Relaxed structures from a DFT study of one Ar atom in amorphous SiO2 with one OH group to six Si (modelled as Si36O75H6)

They can include metastable forms, forms that only their symmetry keeps from distorting, and reference structures, such as a clean host or a free molecule. Many lattices were held, and may come from another functional. Learned potentials proposed many of the starting structures, and made any amorphous part.

A cell of the film with one added Ar (1 Ar, 6 H, 75 O and 36 Si atoms), relaxed in r2SCAN+rVV10:
118
Lattice="12.0737 -0.1073 0.0112 -0.1102 12.2191 0.2477 0.0128 0.2441 11.6212" pbc="T T T"
O 5.649 4.149 0.231
Si 4.075 4.465 0.214
Si 11.993 3.471 0.345
O 10.538 4.144 0.252
O 5.115 8.601 0.623
O 11.825 1.922 0.722
O 7.67 2.527 0.712
Si 11.203 7.586 0.694
O 2.606 9.325 0.8
Si 7.316 0.963 0.937
Si 7.12 4.032 0.88
O 5.71 0.751 0.992
O 7.71 8.398 0.958
O 10.311 8.796 1.285
O 0.802 4.336 1.488
Si 4.006 9.23 1.6
O 3.453 4.239 1.689
O 3.232 0.675 1.868
H 0.068 5.962 1.856
O 10.249 12.138 1.887
Si 11.434 1.049 2.026
O 11.781 6.755 1.97
Si 8.858 8.764 1.997
Si 4.712 0.051 2.054
O 4.535 10.683 2.071
O 7.95 0.53 2.392
O 7.068 4.492 2.422
O 0.68 0.395 2.518
Si 2.069 4.071 2.508
O 8.507 10.223 2.571
O 3.766 8.293 2.892
Si 9.052 11.697 2.879
Si 2.099 0.988 2.975
O 1.965 2.596 3.134
H 0.721 7.838 3.111
O 10.824 2.028 3.168
O 8.868 7.658 3.179
O 5.253 0.397 3.531
O 1.95 5.167 3.662
O 1.185 8.476 3.686
Si 7.287 3.966 3.935
O 8.808 3.461 4.08
Si 2.721 8.344 4.143
O 6.267 2.752 4.199
O 2.461 0.304 4.377
Si 10.235 2.815 4.443
O 9.643 11.684 4.395
Si 5.679 1.371 4.744
Si 9.46 7.651 4.686
O 11.259 4.012 4.809
O 10.649 6.575 4.804
O 6.983 5.154 4.969
O 10.029 9.128 5.012
O 3.053 9.659 5.021
O 2.996 7.046 5.079
Si 2.242 5.629 5.202
O 4.351 1.651 5.634
Si 9.554 10.562 5.561
O 6.786 0.605 5.655
O 10.063 1.86 5.741
Si 11.33 5.391 5.66
O 8.282 7.308 5.729
O 5.498 10.462 5.681
Si 3.062 0.68 5.824
O 0.806 5.807 5.943
O 3.185 4.583 5.974
O 8.027 10.525 6.059
Si 7.236 6.167 6.198
Si 3.998 10.136 6.22
Si 6.663 11.294 6.425
O 1.903 1.482 6.595
O 5.839 6.851 6.619
H 2.865 4.066 6.725
O 3.439 11.543 6.812
O 10.464 10.883 6.872
O 10.535 5.243 7.058
H 0.313 10.543 7.123
O 4.185 8.953 7.306
Si 10.145 1.936 7.359
O 7.904 5.372 7.452
O 11.706 2.169 7.745
O 1.057 10.678 7.729
Si 5.304 7.866 7.762
O 9.25 3.15 7.931
O 9.549 0.583 8.018
Si 1.183 1.898 7.968
Si 9.304 4.765 7.989
O 6.492 11.249 8.054
O 6.644 8.658 8.244
Ar 11.455 7.894 8.353
Si 9.93 11.262 8.386
O 2.01 3.202 8.479
O 4.56 6.984 8.885
Si 7.152 10.034 8.92
O 8.761 10.26 8.875
O 1.281 0.678 9.014
Si 0.711 11.338 9.167
O 2.298 5.699 9.303
O 11.173 11.139 9.398
O 9.569 5.23 9.507
Si 2.078 4.165 9.771
Si 3.334 6.816 9.902
O 2.601 8.222 10.133
O 1.499 10.597 10.34
O 0.662 3.998 10.535
O 6.714 10.002 10.493
O 6.632 7.36 10.627
O 3.3 3.753 10.767
H 7.085 6.591 11.01
Si 9.628 5.46 11.092
Si 1.773 9.214 11.1
O 3.83 6.233 11.343
H 7.39 11.767 11.292
O 7.968 0.338 11.358
O 10.241 6.921 11.382
O 0.362 8.513 11.441
Si 6.542 8.703 11.501
O 8.118 5.297 11.691

A cell of the film (6 H, 75 O and 36 Si atoms), relaxed in r2SCAN+rVV10:
117
Lattice="12.0737 -0.1073 0.0112 -0.1102 12.2191 0.2477 0.0128 0.2441 11.6212" pbc="T T T"
O 5.664 4.126 0.226
O 10.558 4.151 0.233
Si 4.093 4.446 0.205
Si 12.009 3.469 0.323
O 5.142 8.585 0.617
O 11.83 1.924 0.708
O 7.688 2.509 0.682
Si 11.216 7.577 0.662
O 2.62 9.271 0.777
Si 7.324 0.948 0.908
Si 7.138 4.013 0.866
O 7.743 8.399 0.921
O 5.717 0.738 0.954
O 10.344 8.803 1.251
O 0.823 4.333 1.463
Si 4.02 9.21 1.582
O 3.472 4.244 1.683
O 3.239 0.674 1.828
H 0.082 5.957 1.826
O 11.79 6.747 1.94
O 10.251 12.153 1.881
Si 4.716 0.043 2.018
Si 11.442 1.057 2.017
Si 8.889 8.765 1.962
O 4.528 10.676 2.038
O 7.944 0.519 2.369
O 7.099 4.468 2.41
O 0.688 0.393 2.495
Si 2.083 4.067 2.49
O 8.528 10.219 2.542
Si 2.111 0.982 2.942
O 3.791 8.285 2.882
Si 9.053 11.697 2.862
O 1.98 2.588 3.111
O 8.903 7.658 3.142
H 0.738 7.815 3.08
O 10.852 2.043 3.164
O 5.259 0.391 3.494
O 1.948 5.155 3.648
O 1.202 8.449 3.659
Si 7.296 3.945 3.926
O 8.808 3.423 4.093
Si 2.735 8.326 4.125
O 6.258 2.745 4.18
O 2.483 0.286 4.336
O 9.628 11.685 4.383
Si 10.248 2.803 4.45
Si 5.687 1.354 4.716
Si 9.481 7.652 4.654
O 11.244 4.014 4.847
O 10.676 6.583 4.78
O 6.991 5.142 4.95
O 10.036 9.132 4.993
O 3.048 9.641 5.008
O 3.019 7.028 5.058
Si 2.257 5.616 5.186
Si 9.545 10.559 5.546
O 6.804 0.595 5.62
O 4.364 1.615 5.619
O 10.1 1.822 5.732
Si 11.345 5.412 5.664
O 8.295 7.301 5.684
O 5.474 10.48 5.67
Si 3.06 0.664 5.791
O 3.203 4.565 5.949
O 0.827 5.803 5.934
O 8.014 10.503 6.036
Si 7.25 6.167 6.167
Si 3.981 10.128 6.212
Si 6.66 11.29 6.405
O 1.896 1.487 6.534
O 5.855 6.859 6.583
H 2.885 4.032 6.688
O 3.39 11.524 6.804
O 10.451 10.889 6.856
O 10.562 5.327 7.076
H 0.318 10.418 7.103
Si 10.173 1.934 7.348
O 4.189 8.944 7.293
O 7.92 5.382 7.427
O 11.73 2.166 7.747
Si 5.316 7.859 7.736
O 1.041 10.486 7.743
Si 1.202 1.861 7.935
O 9.289 3.175 7.874
O 9.572 0.593 8.03
Si 9.324 4.79 7.968
O 6.49 11.252 8.034
O 6.65 8.66 8.221
Si 9.934 11.263 8.377
O 2.05 3.135 8.485
O 1.306 0.593 8.917
O 4.585 6.96 8.853
Si 7.152 10.036 8.9
O 8.759 10.268 8.86
Si 0.72 11.258 9.132
O 2.339 5.65 9.272
O 11.181 11.105 9.378
O 9.565 5.221 9.497
Si 2.104 4.123 9.759
Si 3.359 6.781 9.87
O 2.622 8.186 10.099
O 1.518 10.566 10.329
O 0.68 3.981 10.513
O 6.712 9.999 10.473
O 6.649 7.355 10.602
O 3.314 3.721 10.774
H 7.093 6.582 10.99
Si 9.633 5.458 11.078
Si 1.793 9.173 11.07
O 7.979 0.317 11.335
O 3.857 6.209 11.314
H 7.402 11.744 11.272
O 10.234 6.924 11.362
O 0.377 8.47 11.391
Si 6.561 8.695 11.479
O 8.127 5.287 11.681

A cell of the film with one added Ar (1 Ar, 6 H, 75 O and 36 Si atoms), relaxed in r2SCAN+rVV10:
118
Lattice="11.9688 -0.2539 -0.1469 -0.2523 11.9555 0.0988 -0.1467 0.0987 11.6706" pbc="T T T"
Si 11.291 1.583 -0.053
O 10.875 9.96 -0.036
O 3.475 0.852 0.064
O 7.775 3.173 0.077
O 5.17 3.31 0.332
Si -0.009 4.646 0.346
Si 8.051 4.774 0.289
O 0.902 1.585 0.379
Si 4.965 9.155 0.359
O 6.617 5.482 0.555
O 4.873 10.772 0.655
Si 5.142 4.849 0.85
O 10.561 1.163 1.323
O 8.851 8.829 1.287
O 9.051 5.104 1.525
O 5.388 8.383 1.704
O 11.598 4.278 1.785
Ar 1.733 7.104 2.141
H 5.628 0.08 2.25
H 6.134 8.659 2.256
O 4.787 4.886 2.4
Si 10.172 4.552 2.532
Si 10.845 0.184 2.582
O 5.438 0.967 2.59
O 9.497 10.973 2.667
O 0.083 11.705 2.736
Si 9.102 9.411 2.778
O 2.872 0.352 2.918
O 9.537 3.236 3.238
Si 4.144 1.161 3.545
H 10.298 7.626 3.552
O 10.253 8.595 3.558
O 7.67 9.402 3.577
Si 1.396 11.452 3.632
O 3.875 2.745 3.715
O 10.559 5.601 3.731
Si 4.586 4.211 3.847
O 1.741 9.855 3.835
O 10.663 1.023 3.986
Si 10.133 2.461 4.53
O 6.049 4.108 4.514
O 3.611 5.224 4.64
O 1.048 5.611 4.933
O 1.345 0.08 5.014
O 4.386 0.503 5.026
Si 11.465 5.092 5.013
O 4.077 9.766 4.961
O 11.26 3.472 5.137
Si 2.563 9.219 5.109
Si 7.557 10.037 5.087
H 9.224 11.626 5.128
O 6.312 11.051 5.178
O 2.601 7.625 5.302
H 6.213 3.79 5.413
Si 2.508 6.012 5.482
O 8.912 10.797 5.513
Si 4.771 11.064 5.638
O 9.05 2.181 5.707
O 7.359 8.832 6.139
O 10.961 5.942 6.289
O 1.901 9.899 6.456
Si 0.998 11.265 6.522
O 11.448 10.558 6.614
O 2.685 5.541 7.035
Si 8.603 2.858 7.122
O 7.006 3.144 7.092
O 8.48 6.672 7.103
O 4.543 10.914 7.231
O 9.36 4.242 7.332
Si 9.793 5.776 7.397
Si 8.166 8.229 7.394
O 1.757 0.35 7.544
O 1.9 3.053 7.485
O 4.486 3.627 7.546
O 9.6 8.939 7.597
Si 2.995 4.193 7.886
Si 10.521 10.21 7.881
O 5.569 1.225 8.021
O 11.622 1.568 8.053
Si 5.768 2.811 8.096
Si 1.28 1.747 8.213
H 2.284 9.151 8.261
O 9.639 11.495 8.289
O 9 1.928 8.384
Si 5.104 11.647 8.547
O 7.286 8.411 8.735
Si 10.265 0.994 8.761
O 10.406 6.163 8.833
O 6.488 10.93 8.976
O 2.704 9.176 9.132
O 11.527 9.896 9.105
O 2.921 4.471 9.473
O 6.123 3.229 9.61
O 1.86 1.744 9.712
Si 6.961 9.608 9.778
O 4.127 11.612 9.838
O 2.079 6.807 10.171
O 10.532 0.874 10.356
Si 9.963 6.332 10.372
Si 2.268 8.38 10.461
O 8.619 5.461 10.634
O 8.285 10.046 10.603
Si 2.569 5.398 10.748
O 9.656 7.862 10.716
O 5.855 9.052 10.8
Si 0.043 10.191 10.788
O 1.076 11.396 11.008
Si 1.841 0.948 11.113
O 0.837 8.831 11.082
O 5.982 1.127 11.241
Si 6.21 2.722 11.153
O 10.997 3.244 11.213
Si 4.663 0.172 11.257
O 11.187 5.855 11.3
Si 9.34 9.225 11.501
O 3.389 8.685 11.578
O 1.417 4.694 11.665
O 3.867 5.695 11.655

A cell of the film with one added Ar (1 Ar, 6 H, 75 O and 36 Si atoms), relaxed in r2SCAN+rVV10:
118
Lattice="11.9688 -0.2539 -0.1469 -0.2523 11.9555 0.0988 -0.1467 0.0987 11.6706" pbc="T T T"
Si 11.284 1.596 -0.058
O 7.761 3.187 0.05
O 10.897 9.966 -0.027
O 3.476 0.867 0.054
O 5.157 3.299 0.323
Si 8.024 4.788 0.28
Si 4.99 9.159 0.349
O 0.899 1.603 0.364
Si -0.039 4.67 0.363
O 6.585 5.483 0.547
O 4.859 10.773 0.649
Si 5.116 4.836 0.842
O 10.566 1.159 1.32
O 8.895 8.801 1.302
O 9.017 5.106 1.525
O 5.448 8.398 1.687
O 11.574 4.312 1.803
H 5.652 0.076 2.248
H 6.186 8.69 2.241
O 4.763 4.868 2.393
Si 10.136 4.561 2.536
Si 10.859 0.183 2.578
O 5.463 0.957 2.6
O 9.523 10.961 2.665
O 0.102 11.714 2.73
Si 9.131 9.4 2.79
O 2.897 0.332 2.907
O 9.519 3.229 3.227
Si 4.163 1.141 3.55
H 10.308 7.618 3.581
O 10.272 8.589 3.589
O 7.693 9.398 3.578
Si 1.415 11.441 3.621
O 3.886 2.722 3.725
O 10.5 5.606 3.746
Si 4.572 4.199 3.844
O 1.753 9.842 3.819
O 10.665 1.024 3.98
Si 10.123 2.46 4.52
O 6.036 4.131 4.514
O 3.574 5.197 4.627
O 1.009 5.641 4.887
O 1.369 0.071 5.003
O 4.396 0.478 5.03
Si 11.435 5.097 5.007
O 4.091 9.745 4.958
O 11.247 3.475 5.125
Si 2.572 9.205 5.094
Si 7.58 10.035 5.087
H 9.237 11.636 5.12
O 6.325 11.035 5.175
O 2.602 7.611 5.277
H 6.207 3.799 5.407
Si 2.475 6.001 5.457
O 8.929 10.807 5.51
Si 4.786 11.04 5.64
O 9.034 2.184 5.692
O 7.396 8.831 6.143
O 10.944 5.926 6.301
O 1.915 9.887 6.444
Si 1.029 11.262 6.514
O 11.476 10.583 6.625
O 2.624 5.522 7.009
Si 8.584 2.844 7.114
O 6.984 3.136 7.083
O 8.47 6.671 7.144
O 4.575 10.88 7.236
O 9.336 4.229 7.35
Si 9.78 5.761 7.415
Si 8.218 8.247 7.396
O 1.797 0.344 7.535
O 1.865 3.039 7.464
O 4.446 3.622 7.536
O 9.683 8.904 7.546
Si 2.95 4.184 7.871
Si 10.564 10.191 7.886
O 5.524 1.228 7.993
O 11.615 1.515 8.032
Si 5.734 2.811 8.078
Si 1.275 1.726 8.2
H 2.295 9.138 8.281
O 9.644 11.444 8.321
O 8.989 1.887 8.355
Si 5.104 11.653 8.544
Ar 5.221 6.521 8.686
O 7.388 8.512 8.749
Si 10.256 0.964 8.753
O 10.406 6.144 8.848
O 6.512 10.996 8.997
O 11.563 9.87 9.114
O 2.706 9.186 9.155
O 2.854 4.458 9.46
O 6.096 3.222 9.593
O 1.852 1.743 9.699
Si 7.001 9.679 9.796
O 4.123 11.61 9.831
O 2.068 6.81 10.161
O 10.523 0.891 10.35
Si 9.944 6.356 10.375
Si 2.284 8.374 10.479
O 8.589 5.503 10.637
Si 2.536 5.394 10.739
O 9.651 7.899 10.683
O 8.292 10.11 10.672
O 5.87 9.088 10.774
Si 0.067 10.186 10.803
O 1.086 11.403 11.014
Si 1.841 0.96 11.107
Si 6.197 2.721 11.137
O 0.869 8.837 11.128
Si 4.658 0.175 11.25
O 5.981 1.125 11.233
O 10.974 3.262 11.232
O 11.152 5.881 11.325
Si 9.357 9.243 11.515
O 3.838 5.672 11.644
O 3.424 8.645 11.586
O 1.384 4.723 11.68

A cell of the film with one added Ar (1 Ar, 6 H, 75 O and 36 Si atoms), relaxed in r2SCAN+rVV10:
118
Lattice="11.9688 -0.2539 -0.1469 -0.2523 11.9555 0.0988 -0.1467 0.0987 11.6706" pbc="T T T"
Si 11.329 1.607 -0.054
O 10.842 9.952 -0.027
O 3.489 0.831 0.083
O 7.792 3.154 0.103
O 5.18 3.3 0.313
Si 0.01 4.68 0.34
Si 8.068 4.758 0.293
O 0.94 1.609 0.371
Si 4.968 9.141 0.366
O 6.635 5.464 0.574
O 4.899 10.758 0.666
Si 5.156 4.832 0.849
O 10.605 1.194 1.326
O 8.791 8.889 1.303
O 9.084 5.109 1.508
O 5.418 8.366 1.7
O 11.63 4.33 1.781
H 5.642 0.059 2.274
H 6.144 8.683 2.258
O 4.791 4.843 2.399
Si 10.201 4.578 2.529
Si 10.862 0.205 2.581
O 5.409 0.947 2.579
O 9.468 11.041 2.663
O 0.067 11.657 2.725
Si 9.043 9.49 2.787
O 2.864 0.244 2.881
O 9.575 3.258 3.235
Si 4.089 1.123 3.503
O 3.737 2.698 3.6
H 10.222 7.692 3.563
O 10.17 8.66 3.589
O 7.61 9.539 3.581
Si 1.38 11.371 3.611
O 10.574 5.629 3.729
Si 4.528 4.112 3.81
O 1.723 9.773 3.821
Ar 7.377 6.475 3.875
O 10.721 1.054 3.984
Si 10.177 2.487 4.528
O 5.967 3.847 4.483
O 3.615 5.151 4.642
O 1.063 5.659 4.916
O 4.071 9.805 4.944
O 4.333 0.535 5.014
Si 11.483 5.128 5.009
O 11.293 3.506 5.139
Si 2.581 9.187 5.096
Si 7.531 10.126 5.112
O 1.094 11.966 5.091
O 6.286 11.132 5.245
H 9.203 11.705 5.163
O 2.696 7.597 5.283
H 6.127 3.613 5.407
Si 2.538 5.99 5.472
O 8.896 10.869 5.534
Si 4.729 11.109 5.648
O 9.092 2.196 5.701
O 7.35 8.892 6.136
O 10.975 5.97 6.289
O 1.898 9.845 6.446
Si 1.007 11.22 6.513
O 11.457 10.532 6.632
O 2.697 5.522 7.028
O 8.478 6.707 7.044
Si 8.63 2.872 7.112
O 7.026 3.114 7.088
O 4.472 10.943 7.235
O 9.348 4.279 7.308
Si 9.783 5.812 7.374
Si 8.152 8.254 7.376
O 1.78 0.319 7.516
O 1.954 3.02 7.484
O 4.524 3.643 7.571
O 9.58 8.961 7.614
Si 3.02 4.183 7.892
Si 10.526 10.213 7.902
O 5.562 1.222 8.035
O 11.667 1.561 8.049
Si 5.796 2.803 8.107
Si 1.324 1.714 8.203
H 2.288 9.147 8.292
O 9.662 11.512 8.303
O 9.054 1.96 8.38
Si 5.08 11.643 8.549
O 7.266 8.389 8.72
Si 10.305 1.011 8.762
O 10.364 6.214 8.819
O 6.462 10.899 8.941
O 11.521 9.882 9.13
O 2.675 9.219 9.176
O 2.917 4.472 9.476
O 6.177 3.212 9.616
O 1.905 1.69 9.7
Si 6.935 9.587 9.761
O 4.131 11.605 9.857
O 2.106 6.822 10.164
O 10.567 0.896 10.358
Si 9.942 6.337 10.368
Si 2.259 8.392 10.493
O 8.621 5.429 10.623
O 8.255 10.038 10.586
Si 2.591 5.414 10.747
O 9.603 7.846 10.769
O 5.825 9.031 10.78
Si 0.025 10.179 10.818
Si 1.861 0.928 11.121
O 0.821 8.819 11.12
O 1.058 11.384 11.051
Si 6.235 2.705 11.16
O 11.029 3.267 11.215
Si 4.681 0.161 11.275
O 6.001 1.113 11.25
O 11.194 5.869 11.263
Si 9.298 9.233 11.514
O 3.896 5.698 11.649
O 3.373 8.686 11.62
O 1.439 4.739 11.683

A cell of the film with one added Ar (1 Ar, 6 H, 75 O and 36 Si atoms), relaxed in r2SCAN+rVV10:
118
Lattice="11.9688 -0.2539 -0.1469 -0.2523 11.9555 0.0988 -0.1467 0.0987 11.6706" pbc="T T T"
Si 11.3 1.625 -0.089
O 3.455 0.816 0.022
O 10.81 9.981 -0.012
O 7.77 3.156 0.063
O 3.53 8.572 0.061
O 0.913 1.617 0.326
O 5.157 3.295 0.287
Si -0.01 4.7 0.305
Si 8.048 4.762 0.254
Si 4.989 9.158 0.39
O 6.614 5.462 0.535
O 4.894 10.784 0.64
Si 5.136 4.831 0.818
O 10.58 1.211 1.292
O 8.779 8.886 1.31
O 9.064 5.119 1.465
O 11.615 4.357 1.747
O 5.516 8.428 1.714
H 5.596 0.078 2.231
H 6.2 8.786 2.299
O 4.778 4.852 2.369
Si 10.844 0.225 2.549
Si 10.183 4.603 2.491
O 5.381 0.967 2.55
O 9.446 11.063 2.64
O 0.046 11.675 2.681
Si 9.034 9.51 2.784
O 2.827 0.298 2.861
O 9.56 3.28 3.194
Si 4.067 1.147 3.484
O 3.727 2.722 3.592
H 10.222 7.723 3.554
O 10.159 8.69 3.596
O 7.598 9.564 3.572
Si 1.353 11.399 3.583
O 10.548 5.658 3.688
Si 4.507 4.141 3.788
Ar 7.375 6.499 3.838
O 1.749 9.813 3.76
O 10.705 1.08 3.948
Si 10.161 2.514 4.489
O 5.946 3.897 4.469
O 3.571 5.174 4.595
O 1.026 5.719 4.898
O 4.115 9.819 4.884
O 1.272 0.026 4.96
O 4.315 0.544 4.99
Si 11.449 5.164 4.978
Si 2.609 9.223 5.038
O 11.272 3.538 5.103
Si 7.529 10.156 5.101
H 9.207 11.723 5.146
O 2.707 7.63 5.204
O 6.299 11.185 5.227
H 6.103 3.646 5.389
Si 2.515 6.037 5.428
O 8.905 10.884 5.516
Si 4.738 11.125 5.61
O 9.07 2.226 5.656
O 7.324 8.925 6.125
O 10.91 5.993 6.252
O 1.956 9.908 6.364
Si 1.019 11.222 6.483
O 11.496 10.487 6.666
O 2.68 5.562 6.981
O 8.415 6.707 7.032
Si 8.61 2.875 7.079
O 7.003 3.114 7.055
O 4.504 10.959 7.206
O 9.319 4.282 7.314
O 1.929 3.058 7.445
Si 9.735 5.825 7.352
Si 8.124 8.265 7.355
O 1.79 0.348 7.473
O 4.498 3.679 7.539
O 9.566 8.944 7.569
Si 2.992 4.228 7.848
Si 10.54 10.161 7.91
O 11.653 1.561 8.007
O 5.516 1.263 8.052
Si 5.769 2.845 8.079
Si 1.312 1.739 8.153
O 9.033 1.924 8.316
O 9.691 11.476 8.303
Si 5.1 11.67 8.515
Si 10.296 0.997 8.721
O 7.251 8.424 8.707
O 10.326 6.246 8.788
O 6.474 10.945 8.945
O 2.55 9.236 9.245
O 11.465 9.763 9.169
H 2.909 10.133 9.307
O 2.882 4.534 9.429
O 6.157 3.268 9.583
O 1.895 1.725 9.654
Si 6.92 9.611 9.755
O 4.1 11.548 9.805
O 2.088 6.883 10.197
O 10.539 0.919 10.322
Si 9.916 6.358 10.34
O 8.598 5.441 10.586
Si 2.244 8.429 10.608
O 8.223 10.051 10.607
Si 2.567 5.449 10.721
O 5.779 9.058 10.746
O 9.579 7.861 10.766
Si -0.006 10.167 10.839
O 1.015 11.407 10.95
Si 1.824 0.945 11.063
Si 6.209 2.723 11.114
Si 4.654 0.159 11.227
O 5.957 1.126 11.15
O 11.006 3.286 11.187
O 11.176 5.886 11.222
O 0.821 8.858 11.27
Si 9.277 9.244 11.521
O 1.418 4.753 11.645
O 3.881 5.699 11.62

A cell of the film with one added Ar (1 Ar, 6 H, 75 O and 36 Si atoms), relaxed in r2SCAN+rVV10:
118
Lattice="11.9688 -0.2539 -0.1469 -0.2523 11.9555 0.0988 -0.1467 0.0987 11.6706" pbc="T T T"
Si 11.219 1.551 -0.031
O 7.687 3.153 0.047
O 3.397 0.828 0.051
O 0.84 1.583 0.345
O 5.081 3.313 0.262
Si 7.983 4.745 0.31
Si -0.062 4.625 0.373
Si 4.943 9.134 0.354
O 6.552 5.454 0.593
O 4.791 10.749 0.585
Si 5.066 4.827 0.845
Ar 7.812 -0.153 1.297
O 8.983 8.754 1.321
O 10.545 1.051 1.353
O 8.991 5.026 1.553
O 5.441 8.425 1.708
O 11.58 4.295 1.821
H 6.201 8.73 2.222
O 4.692 4.815 2.389
Si 10.131 4.494 2.547
Si 10.959 0.121 2.615
H 6.027 0.431 2.62
O 5.507 1.239 2.705
O 0.253 11.816 2.688
Si 9.247 9.256 2.839
O 9.81 10.763 2.825
O 3.014 0.349 2.967
O 9.549 3.139 3.22
H 10.257 7.356 3.634
O 10.282 8.329 3.642
O 7.786 9.354 3.576
Si 1.5 11.484 3.639
Si 4.197 1.231 3.653
O 10.475 5.525 3.776
O 1.756 9.874 3.837
O 3.795 2.78 3.879
Si 4.537 4.239 3.88
O 10.705 0.958 4.011
Si 10.142 2.394 4.532
O 6.02 4.169 4.507
O 3.591 5.301 4.636
O 1.002 5.604 4.912
O 1.396 0.103 5.016
Si 11.431 5.038 5.033
O 4.069 9.747 4.972
O 4.465 0.501 5.091
O 11.256 3.415 5.146
Si 2.547 9.23 5.124
Si 7.595 9.999 5.067
O 6.323 10.987 5.065
H 9.341 11.514 5.088
O 2.525 7.641 5.311
H 6.212 3.822 5.39
Si 2.452 6.031 5.478
O 8.896 10.804 5.568
Si 4.815 11.021 5.631
O 9.028 2.132 5.681
O 7.353 8.813 6.132
O 10.93 5.872 6.319
O 1.904 9.925 6.473
Si 1.001 11.289 6.522
O 11.442 10.588 6.589
O 6.951 3.095 7.03
O 2.629 5.55 7.026
Si 8.549 2.799 7.088
O 8.45 6.642 7.123
O 4.641 10.844 7.226
O 9.291 4.187 7.329
Si 9.745 5.716 7.411
Si 8.165 8.212 7.385
O 1.821 3.08 7.468
O 4.42 3.611 7.508
O 9.619 8.894 7.54
O 1.728 0.375 7.556
Si 2.94 4.198 7.87
Si 10.538 10.161 7.854
O 5.516 1.212 8.008
Si 5.711 2.798 8.047
O 11.567 1.55 8.074
Si 1.228 1.77 8.211
O 8.931 1.843 8.337
H 2.274 9.126 8.326
O 9.657 11.417 8.349
Si 5.091 11.634 8.552
O 7.298 8.444 8.726
Si 10.212 0.952 8.767
O 10.356 6.073 8.854
O 11.561 9.767 9.043
O 6.475 10.962 9.058
O 2.711 9.143 9.189
O 6.086 3.256 9.548
O 2.884 4.481 9.458
O 1.833 1.811 9.7
Si 6.936 9.599 9.8
O 4.041 11.598 9.783
O 1.992 6.791 10.192
O 10.427 0.885 10.371
Si 9.917 6.304 10.385
Si 2.252 8.348 10.513
Si 2.507 5.38 10.746
O 8.553 5.475 10.677
O 9.659 7.855 10.669
O 8.231 10.003 10.681
Si 0.034 10.174 10.735
O 5.8 9.007 10.768
O 1.006 11.436 10.876
Si 1.781 0.967 11.072
O 5.86 1.145 11.139
Si 6.123 2.732 11.086
O 0.848 8.858 11.147
Si 4.573 0.152 11.209
O 10.898 3.225 11.296
O 11.131 5.833 11.328
Si 9.353 9.194 11.5
O 3.379 8.584 11.638
O 10.712 10.078 11.562
O 1.354 4.659 11.654
O 3.794 5.692 11.663

A cell of the film (6 H, 75 O and 36 Si atoms), relaxed in r2SCAN+rVV10:
117
Lattice="11.9688 -0.2539 -0.1469 -0.2523 11.9555 0.0988 -0.1467 0.0987 11.6706" pbc="T T T"
Si 11.303 1.604 -0.051
O 10.851 9.972 -0.036
O 3.476 0.849 0.066
O 7.778 3.174 0.084
O 5.17 3.312 0.315
Si 8.052 4.776 0.29
O 0.916 1.608 0.373
Si -0.006 4.677 0.359
Si 4.968 9.154 0.367
O 6.617 5.484 0.551
O 4.878 10.773 0.654
Si 5.141 4.85 0.836
O 10.575 1.171 1.322
O 8.839 8.837 1.294
O 9.048 5.115 1.527
O 5.428 8.394 1.704
O 11.605 4.327 1.798
H 5.624 0.057 2.24
H 6.166 8.689 2.256
O 4.777 4.881 2.384
Si 10.169 4.572 2.537
Si 10.852 0.188 2.579
O 5.438 0.944 2.58
O 9.491 10.988 2.666
O 0.082 11.693 2.728
Si 9.094 9.427 2.782
O 2.871 0.327 2.908
O 9.55 3.241 3.228
Si 4.141 1.145 3.53
H 10.285 7.643 3.564
O 10.245 8.612 3.564
O 7.664 9.421 3.582
Si 1.394 11.428 3.622
O 3.867 2.73 3.683
O 10.535 5.616 3.746
Si 4.579 4.193 3.825
O 1.741 9.83 3.819
O 10.681 1.031 3.982
Si 10.147 2.469 4.522
O 6.044 4.085 4.489
O 3.604 5.195 4.63
O 1.042 5.637 4.9
O 4.08 9.773 4.95
O 1.343 0.052 5.005
O 4.381 0.507 5.019
Si 11.464 5.105 5.01
O 11.27 3.483 5.131
Si 2.571 9.206 5.093
Si 7.556 10.05 5.096
H 9.219 11.641 5.137
O 6.311 11.062 5.196
O 2.631 7.613 5.274
H 6.21 3.772 5.39
Si 2.509 6.004 5.461
O 8.913 10.809 5.52
Si 4.765 11.07 5.637
O 9.059 2.189 5.695
O 7.363 8.838 6.141
O 10.973 5.944 6.298
O 1.906 9.876 6.445
Si 1.006 11.243 6.518
O 11.458 10.541 6.629
O 2.673 5.533 7.016
Si 8.61 2.859 7.112
O 7.011 3.14 7.083
O 8.483 6.674 7.096
O 4.524 10.919 7.229
O 9.362 4.245 7.331
Si 9.795 5.78 7.397
Si 8.166 8.23 7.394
O 1.772 0.335 7.532
O 1.918 3.037 7.474
O 4.494 3.645 7.559
O 9.6 8.937 7.605
Si 2.993 4.194 7.88
Si 10.534 10.197 7.898
O 5.561 1.23 8.012
O 11.637 1.558 8.041
Si 5.774 2.814 8.092
Si 1.296 1.732 8.202
H 2.289 9.15 8.306
O 9.659 11.485 8.312
O 9.014 1.922 8.368
Si 5.096 11.652 8.541
O 7.281 8.408 8.733
Si 10.28 0.996 8.757
O 10.4 6.172 8.835
O 6.48 10.927 8.961
O 11.536 9.864 9.12
O 2.683 9.217 9.187
O 2.891 4.483 9.464
O 6.146 3.223 9.605
O 1.874 1.731 9.702
Si 6.943 9.605 9.771
O 4.128 11.62 9.837
O 2.077 6.828 10.172
O 10.543 0.903 10.354
Si 9.956 6.342 10.373
Si 2.259 8.393 10.504
O 8.62 5.459 10.634
O 8.255 10.047 10.612
Si 2.566 5.415 10.743
O 9.636 7.869 10.718
O 5.822 9.049 10.778
Si 0.034 10.188 10.809
O 1.058 11.403 11.021
Si 1.844 0.95 11.112
Si 6.217 2.72 11.15
O 0.831 8.837 11.14
O 5.988 1.127 11.242
O 11.004 3.269 11.234
Si 4.667 0.174 11.257
O 11.185 5.878 11.3
Si 9.32 9.232 11.504
O 3.876 5.702 11.634
O 3.38 8.675 11.628
O 1.421 4.732 11.685
